Relaxed structures: Pnma Sr2Ge(100) on Fm-3m KBr(110)

3 cells of Sr2Ge(100) on 5 of KBr(110), with [011] along [1-11]; the film is strained by +4.4% and −1.7% in the plane and −0.9% along its normal. The learned potential PET-MAD placed the film on the substrate, for up to three pairs of terminations. DFT then relaxed up to 6 Å on each side of the interface, with the rest of the substrate held and the rest of the film rigid, and the same atoms of each slab alone.

The interface (40 Br, 36 Ge, 40 K and 72 Sr atoms), relaxed in r2SCAN+rVV10:
188
Lattice="-9.2563 6.5452 0 -4.6282 -13.0904 0 0 0 56" pbc="T T F"
K -6.949 -9.823 7.347
Br -11.559 -6.549 7.284
Br -6.93 -6.549 7.284
K -11.577 -3.278 7.347
K -6.949 -3.278 7.347
K -2.32 -3.278 7.347
Br -11.559 -0.004 7.284
Br -6.93 -0.004 7.284
Br -2.302 -0.004 7.284
K -6.949 3.267 7.347
K -13.879 -6.545 9.519
K -9.251 -6.545 9.519
K -4.623 -6.545 9.519
K -9.251 0 9.519
K -4.623 0 9.519
Br -4.631 -9.816 9.554
Br -9.259 -3.271 9.554
Br -4.631 -3.271 9.554
Br -9.259 3.275 9.554
Br -4.631 3.275 9.554
K -6.942 -9.818 11.881
Br -11.57 -6.545 11.881
Br -6.942 -6.545 11.881
Br -2.314 -6.545 11.881
K -11.57 -3.273 11.881
K -6.942 -3.273 11.881
K -2.314 -3.273 11.881
Br -6.942 0 11.881
Br -2.314 0 11.881
K -6.942 3.273 11.881
Br -4.628 -9.818 14.195
K -9.256 -6.545 14.195
K -4.628 -6.545 14.195
Br -9.256 -3.273 14.195
Br -4.628 -3.273 14.195
K -9.256 0 14.195
K -4.628 0 14.195
K 0 0 14.195
Br -9.256 3.273 14.195
Br -4.628 3.273 14.195
K -6.942 -9.818 16.509
Br -11.57 -6.545 16.509
Br -6.942 -6.545 16.509
Br -2.314 -6.545 16.509
K -11.57 -3.273 16.509
K -6.942 -3.273 16.509
K -2.314 -3.273 16.509
Br -6.942 0 16.509
Br -2.314 0 16.509
K -6.942 3.273 16.509
Br -4.628 -9.818 18.823
K -9.256 -6.545 18.823
K -4.628 -6.545 18.823
Br -9.256 -3.273 18.823
Br -4.628 -3.273 18.823
K -9.256 0 18.823
K -4.628 0 18.823
K 0 0 18.823
Br -9.256 3.273 18.823
Br -4.628 3.273 18.823
Br -11.667 -6.776 20.929
K -2.267 -3.528 20.958
K -11.568 -3.372 20.981
Br -2.377 0.222 20.952
K -6.868 3.075 21.019
Br -6.93 -0.09 21.09
K -6.89 -9.671 21.194
Br -2.546 -6.701 21.331
K -6.631 -3.231 21.419
Br -6.89 -6.431 22.172
Br -9.428 -9.129 23.32
Br -9.25 -2.928 23.297
K -0.741 -0.928 23.258
Br -4.323 -11.011 23.381
K -10.073 -5.979 23.418
Br -3.825 -2.453 23.441
Br -9.061 2.636 23.353
K -7.73 -0.12 24.315
K -12.19 -1.778 24.46
K -2.933 1.956 24.825
Sr -6.891 -6.702 25.418
Sr -2.215 -4.349 25.409
Sr -6.966 3.994 25.503
Sr -8.782 -3.325 26.308
Sr -4.252 -1.332 26.256
Sr -13.297 -5.347 26.359
Ge -10.186 -6.213 26.958
Ge -0.914 -1.746 26.985
Ge -5.732 -9.288 27.147
Ge -5.614 -4.075 27.114
Ge -10.321 -0.639 27.149
Ge -5.667 1.405 27.151
Sr -8.731 -9.018 27.934
Sr -4.058 -6.806 27.946
Sr -8.681 1.844 27.961
Sr -2.208 0.632 28.908
Sr -11.351 -3.667 29.016
Sr -6.78 -1.543 28.976
Sr -7.613 5.258 29.246
Sr -7.555 -5.736 29.264
Sr -2.945 -3.514 29.277
Sr -5.659 -9.186 30.352
Sr -10.289 -0.437 30.383
Sr -5.659 1.724 30.374
Ge -8.771 -8.658 31.143
Ge -4.143 -6.477 31.143
Ge -8.771 2.25 31.143
Ge -13.398 -5.384 31.156
Ge -8.77 -3.203 31.156
Ge -4.142 -1.021 31.156
Sr -10.285 -5.898 31.932
Sr -5.657 -3.716 31.932
Sr -1.029 -1.535 31.932
Sr -12.191 -2.394 33.018
Sr -7.563 -0.212 33.018
Sr -2.935 1.97 33.018
Sr -6.808 -6.97 33.303
Sr -2.18 -4.788 33.303
Sr -6.808 3.939 33.303
Sr -13.341 -5.648 34.388
Sr -8.713 -3.466 34.388
Sr -4.085 -1.284 34.388
Ge -5.595 -9.433 35.174
Ge -10.225 -6.161 35.165
Ge -5.597 -3.98 35.165
Ge -0.969 -1.798 35.165
Ge -10.223 -0.706 35.174
Ge -5.595 1.476 35.174
Sr -8.71 -8.919 35.952
Sr -4.082 -6.737 35.952
Sr -8.71 1.99 35.952
Sr -11.436 -3.698 37.036
Sr -6.808 -1.516 37.036
Sr -2.18 0.665 37.036
Sr -7.564 -5.667 37.321
Sr -2.935 -3.486 37.321
Sr -7.564 5.241 37.321
Sr -5.654 -9.171 38.407
Sr -10.283 -0.444 38.407
Sr -5.654 1.737 38.407
Ge -8.771 -8.658 39.184
Ge -4.143 -6.477 39.184
Ge -13.398 -5.384 39.197
Ge -8.77 -3.203 39.197
Ge -4.142 -1.021 39.197
Ge -8.771 2.25 39.184
Sr -10.285 -5.898 39.974
Sr -5.657 -3.716 39.974
Sr -1.029 -1.535 39.974
Sr -12.191 -2.394 41.06
Sr -7.563 -0.212 41.06
Sr -2.935 1.97 41.06
Sr -6.808 -6.97 41.344
Sr -2.18 -4.788 41.344
Sr -6.808 3.939 41.344
Sr -13.341 -5.648 42.429
Sr -8.713 -3.466 42.429
Sr -4.085 -1.284 42.429
Ge -5.595 -9.433 43.215
Ge -10.225 -6.161 43.206
Ge -5.597 -3.98 43.206
Ge -0.969 -1.798 43.206
Ge -10.223 -0.706 43.215
Ge -5.595 1.476 43.215
Sr -8.698 -8.926 43.93
Sr -4.07 -6.744 43.93
Sr -8.698 1.983 43.93
Sr -11.427 -3.673 45.091
Sr -6.799 -1.491 45.091
Sr -2.171 0.691 45.091
Sr -7.603 -5.677 45.41
Sr -2.975 -3.495 45.41
Sr -7.603 5.231 45.41
Sr -5.705 -8.948 46.436
Sr -10.333 -0.221 46.436
Sr -5.705 1.961 46.436
Ge -8.691 -8.598 47.101
Ge -4.063 -6.417 47.101
Ge -8.691 2.31 47.101
Ge -4.257 -11.856 47.51
Ge -8.885 -3.129 47.51
Ge -4.257 -0.948 47.51
Sr -10.225 -6.157 48.228
Sr -5.596 -3.975 48.228
Sr -0.968 -1.793 48.228
Sr -12.028 -2.596 48.754
Sr -7.4 -0.414 48.754
Sr -2.772 1.767 48.754

The strained slab of Pnma Sr2Ge(100) alone (36 Ge and 72 Sr atoms), relaxed in r2SCAN+rVV10:
108
Lattice="-9.2563 6.5452 0 -4.6282 -13.0904 0 0 0 38.4" pbc="T T F"
Sr -6.988 -6.809 7.619
Sr -2.356 -4.622 7.619
Sr -6.993 4.112 7.619
Sr -13.44 -5.42 8.121
Sr -8.81 -3.253 8.107
Sr -4.189 -1.072 8.102
Ge -10.144 -6.272 8.903
Ge -5.511 -4.095 8.899
Ge -0.886 -1.909 8.9
Ge -5.713 -9.499 9.276
Ge -10.326 -0.786 9.281
Ge -5.7 1.395 9.284
Sr -8.692 -9.168 9.929
Sr -4.051 -6.993 9.922
Sr -8.681 1.736 9.926
Sr -11.391 -3.746 10.925
Sr -6.781 -1.562 10.917
Sr -2.166 0.619 10.913
Sr -7.583 -5.741 11.284
Sr -2.966 -3.554 11.281
Sr -7.6 5.176 11.283
Sr -5.677 -9.228 12.424
Sr -10.307 -0.497 12.43
Sr -5.68 1.683 12.432
Ge -8.792 -8.701 13.163
Ge -4.164 -6.519 13.163
Ge -13.419 -5.427 13.176
Ge -8.791 -3.245 13.176
Ge -4.163 -1.064 13.176
Ge -8.792 2.208 13.163
Sr -10.306 -5.941 13.952
Sr -5.678 -3.759 13.952
Sr -1.05 -1.577 13.952
Sr -12.212 -2.436 15.038
Sr -7.584 -0.255 15.038
Sr -2.956 1.927 15.038
Sr -6.829 -7.013 15.323
Sr -2.201 -4.831 15.323
Sr -6.829 3.896 15.323
Sr -13.362 -5.69 16.407
Sr -8.734 -3.509 16.407
Sr -4.106 -1.327 16.407
Ge -5.616 -9.476 17.194
Ge -10.246 -6.204 17.185
Ge -5.618 -4.022 17.185
Ge -0.99 -1.841 17.185
Ge -10.244 -0.749 17.194
Ge -5.616 1.433 17.194
Sr -8.731 -8.961 17.972
Sr -4.103 -6.779 17.972
Sr -8.731 1.948 17.972
Sr -11.457 -3.741 19.056
Sr -6.829 -1.559 19.056
Sr -2.201 0.623 19.056
Sr -7.585 -5.71 19.341
Sr -2.956 -3.528 19.341
Sr -7.585 5.199 19.341
Sr -5.675 -9.214 20.427
Sr -10.304 -0.487 20.427
Sr -5.675 1.695 20.427
Ge -8.792 -8.701 21.204
Ge -4.164 -6.519 21.204
Ge -13.419 -5.427 21.217
Ge -8.791 -3.245 21.217
Ge -4.163 -1.064 21.217
Ge -8.792 2.208 21.204
Sr -10.306 -5.941 21.993
Sr -5.678 -3.759 21.993
Sr -1.05 -1.577 21.993
Sr -12.212 -2.436 23.079
Sr -7.584 -0.255 23.079
Sr -2.956 1.927 23.079
Sr -6.829 -7.013 23.364
Sr -2.201 -4.831 23.364
Sr -6.829 3.896 23.364
Sr -13.362 -5.69 24.449
Sr -8.734 -3.509 24.449
Sr -4.106 -1.327 24.449
Ge -5.616 -9.476 25.235
Ge -10.246 -6.204 25.226
Ge -5.618 -4.022 25.226
Ge -0.99 -1.841 25.226
Ge -10.244 -0.749 25.235
Ge -5.616 1.433 25.235
Sr -8.719 -8.969 25.949
Sr -4.091 -6.787 25.949
Sr -8.719 1.94 25.949
Sr -11.448 -3.715 27.111
Sr -6.82 -1.534 27.111
Sr -2.191 0.648 27.111
Sr -7.624 -5.72 27.429
Sr -2.996 -3.538 27.429
Sr -7.624 5.189 27.429
Sr -5.726 -8.99 28.456
Sr -10.354 -0.264 28.456
Sr -5.726 1.918 28.456
Ge -8.712 -8.641 29.121
Ge -4.084 -6.459 29.121
Ge -8.712 2.268 29.121
Ge -4.278 -11.899 29.53
Ge -8.906 -3.172 29.53
Ge -4.278 -0.99 29.53
Sr -10.245 -6.199 30.248
Sr -5.617 -4.018 30.248
Sr -0.989 -1.836 30.248
Sr -12.049 -2.639 30.774
Sr -7.421 -0.457 30.774
Sr -2.793 1.725 30.774
